Relaxed structures from a DFT study of these cases:
- an N vacancy with added 2 H near the interface of SiO2 on GaN(1-100)
- an N vacancy near the interface of SiO2 on GaN(1-100)

They can include metastable forms and reference structures, such as a clean host or a free molecule. Learned potentials proposed many of the starting structures, and made any amorphous part.

A periodic cell (Ga80H4N79O70Si35, charge +2, net moment 1 μB), relaxed in r2SCAN:
268
Lattice="12.7344 0 0 0 10.3688 0 -0.7418 0.9081 25.2844" pbc="T T T"
N 10.863 4.7 0.506
Ga 10.878 2.724 0.62
N 4.551 4.821 0.605
Ga 1.372 8.032 0.601
N 10.83 9.885 0.647
N 1.438 10.02 0.594
Ga 1.378 2.785 0.67
N 7.693 4.608 0.723
N 1.364 4.739 0.67
Ga 10.912 7.933 0.66
Ga 7.721 8.002 0.693
Ga 4.571 2.868 0.786
Ga 4.527 8.038 0.772
N 4.599 9.996 0.82
Ga 7.709 2.69 0.944
N 7.677 9.965 0.908
Ga 12.499 0.231 1.487
Ga 12.465 5.423 1.496
N 12.492 2.18 1.58
Ga 6.138 5.418 1.642
Ga 9.305 5.363 1.585
Ga 2.948 5.47 1.571
N 9.322 7.309 1.643
N 12.53 7.374 1.599
Ga 9.322 0.203 1.721
Ga 2.963 0.272 1.676
N 9.376 2.147 1.742
N 2.957 2.224 1.674
N 2.903 7.41 1.665
N 6.135 7.359 1.676
Ga 6.124 0.255 1.825
N 6.086 2.195 1.83
Ga 12.489 2.823 3.411
N 2.948 4.81 3.428
N 12.484 4.785 3.372
Ga 12.508 8.012 3.423
N 12.502 9.973 3.379
Ga 9.345 2.821 3.525
Ga 2.943 2.854 3.485
N 6.127 4.8 3.496
N 9.32 4.772 3.452
Ga 2.921 8.023 3.485
Ga 6.138 7.998 3.505
Ga 9.327 7.975 3.468
N 9.328 9.93 3.534
N 2.941 9.98 3.496
Ga 6.125 2.852 3.595
N 6.128 9.946 3.609
Ga 1.334 5.435 4.33
Ga 10.922 5.425 4.349
Ga 7.745 0.231 4.444
Ga 10.939 0.229 4.372
Ga 1.329 0.254 4.355
Ga 4.518 0.252 4.435
N 1.336 2.209 4.381
N 10.939 2.184 4.42
Ga 4.522 5.446 4.384
Ga 7.737 5.427 4.39
N 1.334 7.385 4.415
N 4.521 7.39 4.416
N 7.739 7.371 4.431
N 10.934 7.374 4.402
N 4.512 2.205 4.454
N 7.747 2.189 4.456
Ga 10.915 2.842 6.229
Ga 1.339 2.85 6.203
N 1.34 4.805 6.199
N 4.535 4.808 6.24
N 7.734 4.798 6.247
N 10.91 4.797 6.215
Ga 1.344 8.031 6.235
Ga 4.532 8.031 6.238
Ga 10.926 8.022 6.23
N 1.34 9.987 6.216
N 10.921 9.974 6.234
Ga 7.739 2.844 6.263
Ga 4.531 2.856 6.254
Ga 7.737 8.023 6.255
N 4.527 9.98 6.265
N 7.736 9.972 6.284
Ga 2.931 0.265 7.123
Ga 6.126 0.257 7.145
N 2.928 2.216 7.142
Ga 6.135 5.447 7.138
Ga 9.33 5.439 7.143
Ga 12.494 5.447 7.128
Ga 2.929 5.451 7.12
Ga 9.335 10.621 7.147
Ga 12.499 10.623 7.137
N 6.137 2.213 7.169
N 9.331 2.207 7.194
N 12.495 2.207 7.161
N 2.936 7.401 7.175
N 6.127 7.396 7.175
N 9.344 7.391 7.189
N 12.503 7.398 7.216
Ga 2.95 2.873 8.942
Ga -0.252 2.863 8.964
Ga 6.139 2.868 8.979
Ga 9.308 2.859 9.01
N -0.249 4.817 8.995
N 2.929 4.825 8.976
N 6.138 4.821 9
N 9.326 4.812 9.012
Ga 6.12 8.046 8.995
Ga 9.341 8.036 9.009
Ga 2.957 8.055 8.995
N -0.239 9.993 9.007
N 2.946 10 8.967
N 6.121 9.994 8.983
N 9.317 9.989 9.01
Ga -0.214 8.04 9.051
N 1.349 2.223 9.85
Ga 1.382 10.639 9.85
N 4.544 2.224 9.869
N 10.904 2.211 9.949
Ga 7.726 5.444 9.905
Ga 10.913 5.449 9.915
Ga 1.345 5.493 9.879
Ga 4.528 5.477 9.87
N 7.739 7.392 9.899
Ga 4.53 10.636 9.887
Ga 10.897 10.627 9.877
Ga 7.696 10.661 9.869
N 7.714 2.249 9.968
N 1.399 7.433 10.002
N 4.522 7.425 9.967
N 10.933 7.399 10.037
Ga 1.393 2.929 11.608
Ga 4.543 2.889 11.66
N 4.523 4.846 11.688
N 1.314 4.891 11.72
Ga 7.702 8.093 11.668
N 1.399 10.01 11.728
N 4.497 10.006 11.711
N 7.678 10.026 11.68
Ga 7.671 2.868 11.818
Ga 10.872 2.877 11.754
N 7.745 4.825 11.816
N 10.863 4.813 11.799
Ga 4.518 8.071 11.81
N 10.908 9.974 11.806
Ga 10.961 8.023 11.888
Ga 1.393 8.068 11.884
Ga -0.203 10.71 12.348
N 2.94 2.281 12.516
N -0.189 2.212 12.575
Ga 9.306 5.579 12.604
N 6.175 7.378 12.611
Ga 9.248 10.644 12.612
N 6.071 2.187 12.748
N 9.302 2.2 12.664
Ga 6.086 5.43 12.672
Ga 2.946 5.466 12.654
Ga 6.084 10.591 12.676
Ga 2.972 10.678 12.724
Ga -0.244 5.246 12.779
N 9.261 7.511 12.765
N 3.004 7.422 13.055
O 11.872 6.867 13.537
H 9.325 2.446 13.656
Si 2.887 2.909 14.162
O 2.822 4.495 14.156
O 6.015 4.459 14.205
O 5.942 9.572 14.187
O 8.97 9.907 14.221
H 2.822 10.313 14.185
Si 0.037 2.672 14.261
O -0.24 4.241 14.298
Si 6.195 7.997 14.262
Si 5.756 2.89 14.364
Si 9.009 8.328 14.377
O 1.524 2.263 14.755
O 4.263 2.414 14.825
O 5.032 7.062 14.897
Si 3.463 7.523 14.859
O 7.639 7.655 14.93
O 10.136 5.45 15.042
O 11.721 1.733 15.064
Si 11.213 6.726 15.058
O 10.279 8.01 15.301
O 6.65 2.214 15.492
O 3.588 8.946 15.651
O 2.566 6.544 15.782
O 8.236 4.053 16.234
O -0.433 6.726 16.198
Si 9.694 4.658 16.459
Si 11.524 2.07 16.654
O 10.688 3.438 16.712
Si 7.455 2.732 16.785
O 8.379 1.456 17.057
O 0.236 2.394 17.265
Si 3.843 9.113 17.269
O 10.833 0.851 17.433
Si 2.678 6.363 17.423
O 0.432 8.95 17.476
Si -0.034 7.404 17.634
O 9.758 5.682 17.672
O 2.731 10.218 17.683
O 3.316 4.977 17.936
O 3.6 7.616 17.874
O 5.25 9.562 17.942
O 6.667 3.148 18.117
O 1.202 6.465 18.08
Si 9.394 0.971 18.194
Si 1.394 9.795 18.492
O 11.451 7.388 18.634
O 8.958 9.933 18.78
Si 0.54 2.289 18.861
Si 10.141 6.521 19.008
O 0.735 0.718 19.17
O 1.822 3.158 19.167
Si 3.169 4.001 19.239
O 9.48 2.158 19.297
O 4.384 2.962 19.27
O 8.86 7.422 19.355
Si 5.935 2.618 19.472
Si 5.592 9.882 19.529
O 6.123 1.033 19.612
O 1.837 8.772 19.64
O 12.017 2.856 19.69
Si 8.474 8.887 19.915
O 6.855 8.989 20.064
O 10.555 5.594 20.254
Si 10.675 2.302 20.399
O 4.227 9.725 20.417
O 3.122 4.815 20.625
O 6.528 3.29 20.822
Si 2.941 8.783 20.82
O 10.97 0.808 20.887
O 3.588 7.339 20.979
O 5.554 5.684 21.177
O 8.254 5.19 21.305
O 9.353 9.141 21.264
O 10.189 3.343 21.525
Si 9.837 4.923 21.539
Si 3.966 5.881 21.477
Si 6.751 4.682 21.614
O 12.019 8.914 21.812
Si 10.704 9.879 21.809
O 2.035 9.143 22.094
Si 0.569 9.256 22.785
O 10.401 5.562 22.933
O 3.531 5.743 23.048
O 0.301 10.845 23.099
O 6.665 4.647 23.233
O 10.527 10.459 23.299
O 2.61 0.871 23.838
O 8.195 11.025 23.824
O 5.411 11.051 23.886
O 8.274 6.575 23.963
O 5.626 6.823 24.132
Si 1.073 1.27 24.247
Si 9.871 6.424 24.2
O 0.563 8.404 24.154
Si 9.722 1.041 24.287
Si 6.889 5.851 24.278
Si 4.029 6.596 24.327
O 10.048 2.61 24.384
O 0.758 2.833 24.357
O 10.435 7.898 24.392
Si 6.843 1.147 24.546
Si 4.012 1.286 24.491
O 4.059 2.881 24.533
O 3.447 8.07 24.492
H 7.058 8.71 24.472
O 6.942 2.717 24.678
H 0.639 5.995 24.99

A periodic cell (Ga80H4N79O70Si35, charge +1), relaxed in r2SCAN:
268
Lattice="12.7344 0 0 0 10.3688 0 -0.7418 0.9081 25.2844" pbc="T T T"
N 10.9 4.704 0.409
Ga 10.908 2.731 0.589
N 4.575 4.837 0.628
Ga 1.393 8.041 0.601
N 10.853 9.89 0.646
N 1.463 10.031 0.6
Ga 1.406 2.792 0.687
N 7.719 4.604 0.693
N 1.399 4.745 0.67
Ga 10.934 7.938 0.653
Ga 7.74 8.015 0.689
Ga 4.594 2.879 0.802
Ga 4.552 8.058 0.804
N 4.623 10.011 0.83
Ga 7.733 2.695 0.946
N 7.699 9.984 0.904
Ga 12.521 0.235 1.493
Ga 9.341 5.359 1.537
Ga 12.484 5.421 1.465
N 12.512 2.185 1.575
Ga 6.175 5.42 1.647
Ga 2.97 5.476 1.592
N 9.344 7.307 1.626
N 12.551 7.373 1.589
Ga 9.348 0.208 1.722
Ga 2.986 0.277 1.691
N 2.983 2.228 1.687
N 9.409 2.152 1.725
N 2.92 7.417 1.672
N 6.163 7.364 1.685
Ga 6.148 0.262 1.838
N 6.113 2.201 1.836
N 12.506 4.779 3.35
Ga 12.51 2.817 3.412
N 2.971 4.803 3.437
N 9.349 4.768 3.418
Ga 12.533 8.001 3.42
N 12.527 9.965 3.377
Ga 2.967 2.847 3.503
Ga 9.373 2.815 3.518
N 6.153 4.794 3.495
Ga 2.94 8.018 3.498
Ga 6.159 7.992 3.518
Ga 9.351 7.963 3.46
N 9.351 9.921 3.528
N 2.964 9.974 3.503
Ga 6.148 2.845 3.608
N 6.147 9.941 3.616
Ga 1.351 5.42 4.335
Ga 10.946 5.411 4.34
Ga 1.351 0.242 4.369
Ga 10.963 0.215 4.377
N 1.355 2.197 4.384
N 10.962 2.172 4.415
Ga 4.547 5.434 4.398
Ga 7.769 5.413 4.385
N 1.355 7.371 4.416
N 4.539 7.379 4.426
N 7.763 7.357 4.42
N 10.958 7.36 4.39
Ga 4.537 0.239 4.458
Ga 7.77 0.22 4.451
N 4.535 2.193 4.464
N 7.776 2.178 4.451
Ga 1.36 2.825 6.217
Ga 10.94 2.819 6.234
N 1.362 4.78 6.196
N 4.555 4.785 6.244
N 7.761 4.774 6.236
N 10.937 4.775 6.203
Ga 1.369 8.008 6.244
Ga 7.755 8 6.248
Ga 10.956 7.999 6.225
N 1.365 9.963 6.219
N 10.949 9.952 6.228
Ga 4.548 2.831 6.274
Ga 7.765 2.82 6.269
Ga 4.544 8.008 6.26
N 4.538 9.957 6.282
N 7.757 9.951 6.282
Ga 2.948 5.418 7.137
Ga 6.163 5.415 7.147
Ga 9.356 5.407 7.147
Ga 12.518 5.413 7.142
N 2.944 2.184 7.157
N 6.16 2.185 7.169
N 9.357 2.182 7.19
N 12.517 2.18 7.166
N -0.199 7.366 7.208
N 2.949 7.371 7.205
N 6.146 7.366 7.167
N 9.365 7.359 7.151
Ga -0.209 10.594 7.155
Ga 2.94 10.599 7.167
Ga 6.145 10.597 7.159
Ga 9.362 10.596 7.154
Ga -0.226 2.821 8.983
Ga 2.954 2.82 8.973
Ga 6.16 2.828 8.99
Ga 9.339 2.821 9.022
N -0.221 4.778 8.997
N 2.948 4.779 8.982
N 6.167 4.781 8.997
N 9.353 4.771 9.004
Ga -0.179 8.007 9.043
Ga 2.963 8.013 9.043
Ga 6.139 8.005 8.994
Ga 9.355 8.008 8.961
N -0.211 9.951 9
N 2.938 9.957 9.01
N 6.135 9.954 8.989
N 9.354 9.961 8.998
N 1.361 2.163 9.882
N 4.559 2.171 9.871
Ga 1.367 5.423 9.914
Ga 4.555 5.425 9.875
Ga 7.765 5.393 9.93
Ga 10.931 5.383 9.947
N 7.763 7.347 9.858
N 10.954 7.341 9.938
Ga 4.541 10.582 9.91
Ga 7.73 10.614 9.867
Ga 10.948 10.61 9.91
N 7.738 2.199 9.955
N 10.931 2.194 9.96
N 4.548 7.377 9.981
Ga 1.358 10.57 9.955
N 1.399 7.372 10.084
Ga 7.748 8.025 11.634
Ga 1.358 2.817 11.666
Ga 4.546 2.83 11.664
N 1.351 4.817 11.744
N 4.556 4.79 11.685
Ga 10.832 8.036 11.684
N 4.516 9.946 11.74
N 10.93 9.941 11.736
N 7.706 9.967 11.671
Ga 7.705 2.825 11.807
Ga 10.95 2.805 11.803
N 7.787 4.767 11.8
N 10.916 4.788 11.821
Ga 4.591 8.013 11.835
N 1.355 9.903 11.794
Ga 1.533 8.009 11.944
N 2.948 2.209 12.536
N 6.25 7.319 12.618
N 9.312 7.408 12.648
Ga 9.292 10.589 12.587
N -0.172 2.061 12.658
N 6.085 2.131 12.716
N 9.327 2.145 12.654
Ga 2.992 5.385 12.673
Ga 6.144 5.361 12.657
Ga 6.124 10.541 12.67
Ga 2.952 10.604 12.735
Ga -0.215 5.267 12.774
Ga 9.333 5.418 12.816
O -0.22 7.319 12.935
Ga -0.237 10.382 12.857
N 3.093 7.356 13.097
H 9.341 2.405 13.643
Si 2.901 2.843 14.183
O 2.869 4.43 14.177
O 5.988 4.397 14.189
Si 9.216 8.19 14.246
O 6.104 9.53 14.192
O 9.155 9.785 14.189
H 2.821 10.253 14.206
Si 0.045 2.691 14.277
Si 5.765 2.821 14.327
O -0.2 4.28 14.291
Si 6.376 7.958 14.264
Si 12.164 8.313 14.423
O 9.528 5.082 14.591
O 1.526 2.26 14.809
O 4.284 2.334 14.828
O 5.204 7.075 14.945
Si 3.631 7.5 14.895
O 7.843 7.593 14.891
O 10.666 7.834 14.869
O 11.699 1.82 15.113
O 6.695 2.119 15.407
O 0.246 7.714 15.671
O 3.695 8.94 15.676
O 2.823 6.468 15.824
Si 9.398 4.703 16.154
O 7.937 4.109 16.448
Si 11.406 2.276 16.644
O 10.441 3.537 16.564
Si 7.304 2.682 16.791
O 8.304 1.475 17.097
O 9.618 5.863 17.249
O 0.083 2.703 17.288
Si 0.075 7.747 17.329
Si 3.894 9.199 17.29
O 10.807 1.04 17.483
Si 2.743 6.464 17.461
O 0.351 9.312 17.62
O 2.789 10.332 17.645
O 1.187 6.691 17.847
O 3.61 7.74 17.95
O 6.335 2.943 18.034
O 5.284 9.656 18.004
O 3.356 5.145 18.145
O 11.433 7.387 18.067
Si 9.361 1.092 18.218
Si 1.454 10.058 18.526
Si 10.121 6.587 18.599
O 9.007 10.046 18.816
Si 0.446 2.549 18.859
O 8.922 7.537 19.109
O 0.89 1.035 19.168
O 1.614 3.558 19.186
O 9.374 2.269 19.33
O 4.147 2.835 19.282
Si 3.107 4.06 19.334
Si 5.732 2.591 19.484
Si 5.622 9.877 19.609
O 11.911 2.961 19.739
O 1.838 9.01 19.664
O 6.027 1.054 19.844
Si 8.539 8.912 19.848
O 10.476 5.676 19.917
O 6.926 9.003 20.056
Si 10.566 2.418 20.427
O 4.301 9.58 20.519
O 6.362 3.49 20.682
O 3.228 4.668 20.811
Si 2.912 8.78 20.833
O 3.299 7.233 20.881
O 10.861 0.931 20.953
O 8.183 5.375 21.116
O 5.518 5.909 21.233
O 9.42 9.094 21.212
Si 9.784 5.133 21.299
O 10.086 3.546 21.469
Si 6.708 4.836 21.511
Si 3.916 5.918 21.524
O 12.056 9.003 21.76
Si 10.706 9.921 21.788
O 2.057 9.15 22.14
O 10.363 5.803 22.69
Si 0.576 9.296 22.785
O 6.727 4.682 23.134
O 3.492 5.815 23.094
O 0.313 10.883 23.111
O 10.53 10.426 23.306
O 2.63 0.886 23.847
O 8.213 11.048 23.825
O 8.277 6.607 23.944
O 5.429 11.073 23.889
Si 9.884 6.478 24.095
O 5.638 6.811 24.134
O 0.543 8.432 24.148
Si 6.909 5.844 24.24
Si 9.747 1.037 24.284
Si 1.097 1.291 24.26
O 10.097 2.602 24.36
O 0.792 2.855 24.368
Si 4.045 6.628 24.366
O 10.444 7.938 24.37
Si 6.861 1.175 24.544
Si 4.032 1.302 24.501
O 4.075 2.898 24.544
O 3.484 8.109 24.517
H 7.047 8.727 24.466
O 6.949 2.749 24.662
H 0.689 5.989 24.987

A periodic cell (Ga80H4N79O70Si35, charge -1), relaxed in r2SCAN:
268
Lattice="12.7344 0 0 0 10.3688 0 -0.7418 0.9081 25.2844" pbc="T T T"
N 10.89 4.714 0.409
Ga 10.904 2.74 0.589
N 4.571 4.856 0.628
Ga 10.929 7.947 0.646
Ga 1.39 8.056 0.604
N 10.847 9.902 0.641
N 1.462 10.047 0.596
Ga 1.403 2.808 0.688
N 7.708 4.621 0.688
N 1.395 4.761 0.668
Ga 7.733 8.03 0.678
Ga 4.591 2.898 0.804
Ga 4.547 8.075 0.798
N 4.619 10.029 0.819
Ga 7.729 2.713 0.948
N 7.693 10.002 0.893
Ga 12.518 0.25 1.496
Ga 9.332 5.374 1.541
Ga 12.48 5.435 1.471
N 12.509 2.2 1.57
Ga 2.966 5.493 1.599
N 9.334 7.323 1.609
N 12.546 7.388 1.579
Ga 9.342 0.224 1.719
Ga 2.984 0.296 1.693
N 2.981 2.247 1.683
N 9.404 2.168 1.72
Ga 6.169 5.439 1.654
N 2.919 7.435 1.665
N 6.157 7.383 1.671
Ga 6.144 0.28 1.834
N 6.109 2.219 1.832
N 12.504 4.796 3.345
Ga 12.51 2.834 3.416
N 2.972 4.821 3.433
N 9.344 4.785 3.411
Ga 12.53 8.017 3.418
N 12.527 9.982 3.367
Ga 9.37 2.833 3.52
Ga 2.967 2.865 3.508
N 6.151 4.812 3.491
Ga 2.944 8.036 3.498
Ga 6.154 8.011 3.514
Ga 9.341 7.981 3.452
N 9.345 9.939 3.516
N 2.967 9.993 3.495
Ga 6.147 2.864 3.611
N 6.145 9.96 3.602
Ga 1.352 5.438 4.344
Ga 10.942 5.429 4.345
Ga 10.959 0.234 4.374
Ga 1.353 0.259 4.372
N 1.356 2.215 4.376
N 7.774 2.199 4.445
N 10.96 2.191 4.404
Ga 7.766 5.432 4.396
Ga 4.547 5.453 4.41
N 1.358 7.389 4.394
N 4.542 7.398 4.415
N 7.753 7.376 4.402
N 10.948 7.377 4.358
Ga 7.765 0.239 4.453
Ga 4.54 0.258 4.464
N 4.536 2.213 4.46
Ga 1.365 2.843 6.224
Ga 10.94 2.839 6.239
N 1.368 4.797 6.189
N 4.56 4.802 6.242
N 7.761 4.793 6.233
N 10.934 4.793 6.192
Ga 1.379 8.023 6.237
Ga 7.742 8.019 6.246
Ga 10.938 8.016 6.204
N 1.372 9.981 6.204
N 10.945 9.972 6.207
Ga 4.554 2.849 6.285
Ga 7.766 2.841 6.278
Ga 4.55 8.024 6.268
N 4.549 9.976 6.273
N 7.753 9.971 6.267
N 2.95 2.199 7.148
Ga 12.518 5.429 7.147
N 9.345 7.379 7.111
N 12.523 7.378 7.128
Ga -0.209 10.613 7.147
N 6.165 2.202 7.168
N 9.359 2.204 7.181
N 12.519 2.199 7.151
Ga 2.952 5.439 7.156
Ga 6.165 5.435 7.168
Ga 9.36 5.43 7.165
N 2.961 7.391 7.184
N 6.146 7.386 7.173
Ga 2.95 10.613 7.171
Ga 6.152 10.612 7.177
Ga 9.359 10.617 7.153
Ga 9.342 8.026 8.946
Ga -0.221 2.845 8.987
Ga 2.965 2.836 8.982
Ga 6.171 2.844 9.008
Ga 9.35 2.846 9.033
N -0.217 4.792 8.985
N 2.958 4.79 8.983
N 6.176 4.797 9.002
N 9.366 4.79 9.007
Ga -0.216 8.006 8.967
Ga 6.138 8.016 9.033
N -0.212 9.967 8.965
N 2.961 9.972 8.992
N 6.153 9.968 8.993
N 9.35 9.986 8.973
Ga 2.965 8.022 9.062
N 10.904 7.364 9.821
N 1.369 2.184 9.866
N 4.571 2.178 9.868
N 10.941 2.225 9.95
Ga 1.365 5.439 9.936
Ga 4.558 5.437 9.907
Ga 7.78 5.416 9.948
N 1.374 7.373 9.933
N 7.767 7.368 9.866
Ga 1.371 10.586 9.93
Ga 4.555 10.584 9.929
Ga 7.75 10.625 9.892
Ga 10.946 10.633 9.899
N 7.75 2.215 9.958
Ga 10.953 5.428 9.976
N 4.553 7.386 10
Ga 4.555 2.838 11.674
Ga 1.394 2.851 11.666
N 4.579 4.788 11.701
Ga 7.856 8.031 11.668
Ga 11.095 8.04 11.658
N 1.369 9.907 11.728
N 4.559 9.935 11.739
N 7.753 9.98 11.692
N 10.926 10.01 11.697
Ga 7.737 2.847 11.822
Ga 10.981 2.844 11.813
N 1.381 4.833 11.764
N 7.828 4.788 11.805
Ga 0.836 8.03 11.756
N 10.999 4.814 11.857
Ga 4.601 7.995 11.904
N 2.965 2.164 12.516
N -0.142 2.074 12.636
N 6.342 7.337 12.646
N 9.467 7.431 12.621
Ga 9.347 10.595 12.616
N 6.112 2.141 12.715
N 9.354 2.167 12.667
Ga 6.175 5.392 12.661
Ga 3.011 5.454 12.739
Ga -0.217 10.458 12.724
Ga 2.945 10.515 12.707
Ga 6.152 10.538 12.672
Ga 9.406 5.456 12.811
Ga -0.127 5.27 12.956
N 3.354 7.297 13.215
H 9.365 2.464 13.645
O 0.27 6.844 13.842
Si 2.905 2.789 14.16
O 2.813 4.37 14.165
O 5.979 4.419 14.189
Si 9.391 8.154 14.248
O -0.164 9.388 14.229
O 6.216 9.553 14.209
O 9.375 9.753 14.208
H 2.883 10.221 14.19
Si 0.062 2.587 14.292
Si 5.775 2.841 14.313
Si 6.505 7.978 14.291
O -0.257 4.14 14.377
O 9.439 5 14.587
O 1.552 2.162 14.804
O 4.305 2.327 14.817
Si 3.808 7.454 14.904
O 7.982 7.616 14.874
Si -0.424 7.924 14.884
O 10.694 7.601 15.005
O 11.717 1.695 15.11
O 5.405 7.127 15.108
O 6.728 2.183 15.405
O 3.76 8.909 15.704
O 2.966 6.432 15.837
Si 9.394 4.673 16.157
O 10.368 3.427 16.503
Si 11.372 2.199 16.601
O 7.929 4.152 16.591
Si 7.279 2.709 16.821
O 8.232 1.465 17.149
Si -0.012 7.752 17.224
O 0.018 2.683 17.284
O 9.749 5.807 17.26
Si 3.913 9.169 17.3
Si 2.729 6.465 17.438
O 10.765 0.993 17.487
O 0.405 9.298 17.536
O 1.145 6.685 17.693
O 2.837 10.328 17.681
O 6.258 2.927 18.039
O 3.561 7.741 18.001
O 5.306 9.605 18.034
Si 9.327 1.071 18.222
O 3.309 5.159 18.196
O 11.452 7.444 18.209
Si 1.462 10.035 18.489
Si 10.146 6.581 18.615
Si 0.41 2.517 18.838
O 8.979 10.028 18.842
O 0.87 1.007 19.134
O 8.897 7.498 19.104
O 1.574 3.53 19.175
O 9.354 2.249 19.339
O 4.104 2.835 19.336
Si 3.055 4.055 19.353
Si 5.689 2.573 19.496
Si 5.614 9.85 19.628
O 1.801 9.008 19.669
O 11.9 2.927 19.762
O 5.991 1.037 19.866
O 10.46 5.661 19.947
Si 8.527 8.874 19.851
O 6.919 8.984 20.1
Si 10.544 2.397 20.43
O 4.288 9.551 20.535
O 6.343 3.465 20.696
O 3.15 4.655 20.844
Si 2.884 8.772 20.822
O 3.254 7.22 20.9
O 10.829 0.909 20.964
O 8.155 5.357 21.132
O 5.471 5.876 21.222
O 9.418 9.048 21.218
Si 9.76 5.111 21.309
O 10.059 3.522 21.477
Si 6.675 4.82 21.512
Si 3.87 5.901 21.529
O 12.048 8.997 21.773
Si 10.688 9.897 21.792
O 2.047 9.16 22.141
O 10.342 5.777 22.703
Si 0.569 9.305 22.787
O 6.692 4.691 23.139
O 3.476 5.813 23.11
O 0.304 10.893 23.114
O 10.515 10.414 23.31
O 2.626 0.91 23.837
O 8.208 11.071 23.814
O 8.263 6.612 23.936
O 5.425 11.1 23.878
Si 9.87 6.476 24.097
O 5.628 6.83 24.123
Si 6.893 5.856 24.238
O 0.539 8.444 24.152
Si 9.745 1.044 24.281
Si 1.091 1.305 24.259
O 10.1 2.608 24.356
O 0.785 2.869 24.364
Si 4.036 6.642 24.367
O 10.431 7.937 24.361
Si 6.858 1.195 24.539
Si 4.026 1.323 24.496
O 4.07 2.919 24.542
O 3.478 8.125 24.509
H 7.036 8.75 24.453
O 6.951 2.769 24.66
H 0.686 6.008 24.986
